Relaxed structures from a DFT study of perovskite SrTiO3 with 1 Mg for Ti and 1 O vacancy in 8 formula units; lowest arrangement found, stress-free

They can include metastable forms, forms that only their symmetry keeps from distorting, and reference structures, such as a clean host or a free molecule. Many lattices were held, and may come from another functional. Learned potentials proposed many of the starting structures, and made any amorphous part.

A crystal, started in the perovskite structure (1 Mg, 23 O, 8 Sr and 7 Ti atoms), relaxed in PBEsol with the lattice free:
39
Lattice="7.8144 -0.0002 0.0008 -0.0001 7.7689 0.0022 0.0008 0.0022 7.7874" pbc="T T T"
O 5.88 2.153 0.014
Sr 3.951 3.956 0.018
Sr 7.805 3.956 0.018
O 5.879 5.669 0.024
O 1.971 6.112 0.045
Sr 3.968 7.746 0.033
Sr 7.787 7.747 0.033
O 5.875 0.025 1.816
O 1.968 3.884 1.806
Ti 1.967 1.909 1.936
O 0.02 1.975 1.949
Ti 5.874 1.986 1.918
O 0.002 5.834 1.942
Ti 1.971 5.846 1.931
O 3.943 5.822 1.942
Ti 5.878 5.838 1.94
O 3.928 1.989 1.95
O 1.981 0.046 2.092
O 5.888 3.903 2.143
Sr 3.97 7.751 3.826
Sr 7.786 7.751 3.826
O 5.881 1.8 3.91
O 1.973 1.965 3.947
Sr 0.017 3.964 3.873
Sr 3.926 3.964 3.871
O 1.972 5.833 3.855
O 5.879 6.001 3.884
O 5.876 3.887 5.696
O 0.07 1.805 5.841
O 3.875 1.797 5.84
Ti 5.879 1.899 5.813
Ti 5.879 5.849 5.828
O 3.967 5.993 5.834
O 7.791 5.986 5.833
Ti 1.973 2.121 5.869
Mg 1.972 5.787 5.856
O 5.883 0.05 6.048
O 1.977 3.858 6.039
O 1.974 1.667 7.747

A crystal, started in the perovskite structure (1 Mg, 23 O, 8 Sr and 7 Ti atoms), relaxed in r2SCAN+rVV10 with the lattice free:
39
Lattice="7.8126 -0.0002 0.0005 -0.0001 7.7863 0.001 0.0005 0.001 7.8041" pbc="T T T"
O 5.877 2.085 0.012
Sr 3.943 3.971 0.016
Sr 7.811 3.971 0.016
O 5.878 5.747 0.024
O 1.97 6.053 0.04
Sr 3.969 7.766 0.04
Sr 7.785 7.766 0.04
O 5.872 0.023 1.877
Ti 1.97 1.916 1.946
Ti 5.876 1.992 1.934
O 1.966 3.892 1.886
Ti 1.971 5.867 1.945
Ti 5.877 5.855 1.949
O 1.98 0.045 2.022
O 0.02 1.977 1.954
O 3.924 1.99 1.957
O 0.002 5.848 1.952
O 3.941 5.835 1.95
O 5.885 3.911 2.069
Sr 3.967 7.77 3.847
Sr 7.787 7.77 3.848
O 5.879 1.879 3.916
Sr 0.011 3.976 3.888
Sr 3.932 3.975 3.887
O 1.972 5.922 3.868
O 5.877 5.94 3.893
O 1.97 1.879 3.956
Ti 5.877 1.913 5.836
O 5.874 3.892 5.772
Ti 5.877 5.869 5.849
O 0.068 1.81 5.857
O 3.875 1.801 5.856
Ti 1.972 2.122 5.868
O 1.977 3.866 5.948
Mg 1.972 5.793 5.862
O 3.962 5.995 5.853
O 7.794 5.987 5.852
O 5.882 0.046 5.978
O 1.973 1.739 7.761

A crystal, started in the perovskite structure (MgSr8Ti7O23), relaxed in LDA with the lattice free:
{"group": "Pm", "cell": {"a": 7.69, "b": 7.748, "c": 7.708, "beta": 90.03}, "sites": [["Mg", "1a", 0.7449, 0, 0.2481], ["O", "1a", 0.0052, 0, 0.7293], ["O", "1a", 0.2116, 0, 0.0056], ["O", "1a", 0.2547, 0, 0.4941], ["O", "1a", 0.4966, 0, 0.2221], ["O", "1a", 0.4995, 0, 0.7705], ["O", "1a", 0.7481, 0, 0.5046], ["O", "1a", 0.7883, 0, 0.9953], ["O", "1b", 0.0029, 0.5, 0.7698], ["O", "1b", 0.0054, 0.5, 0.2205], ["O", "1b", 0.2281, 0.5, 0.4991], ["O", "1b", 0.2799, 0.5, 0.9994], ["O", "1b", 0.4996, 0.5, 0.2723], ["O", "1b", 0.5023, 0.5, 0.7221], ["O", "1b", 0.7265, 0.5, 0.9978], ["O", "1b", 0.7751, 0.5, 0.5017], ["O", "2c", 0.2309, 0.2437, 0.2511], ["O", "2c", 0.2548, 0.25, 0.7508], ["O", "2c", 0.7496, 0.252, 0.7512], ["O", "2c", 0.7703, 0.2547, 0.2518], ["Sr", "2c", 0.5096, 0.253, 0.9977], ["Sr", "2c", 0.5109, 0.2494, 0.502], ["Sr", "2c", 0.9975, 0.2555, 0.996], ["Sr", "2c", 0.9979, 0.2555, 0.5087], ["Ti", "1a", 0.2471, 0, 0.7515], ["Ti", "1a", 0.2721, 0, 0.246], ["Ti", "1a", 0.7536, 0, 0.7525], ["Ti", "1b", 0.2456, 0.5, 0.2521], ["Ti", "1b", 0.2559, 0.5, 0.752], ["Ti", "1b", 0.7517, 0.5, 0.7507], ["Ti", "1b", 0.7539, 0.5, 0.2512]]}
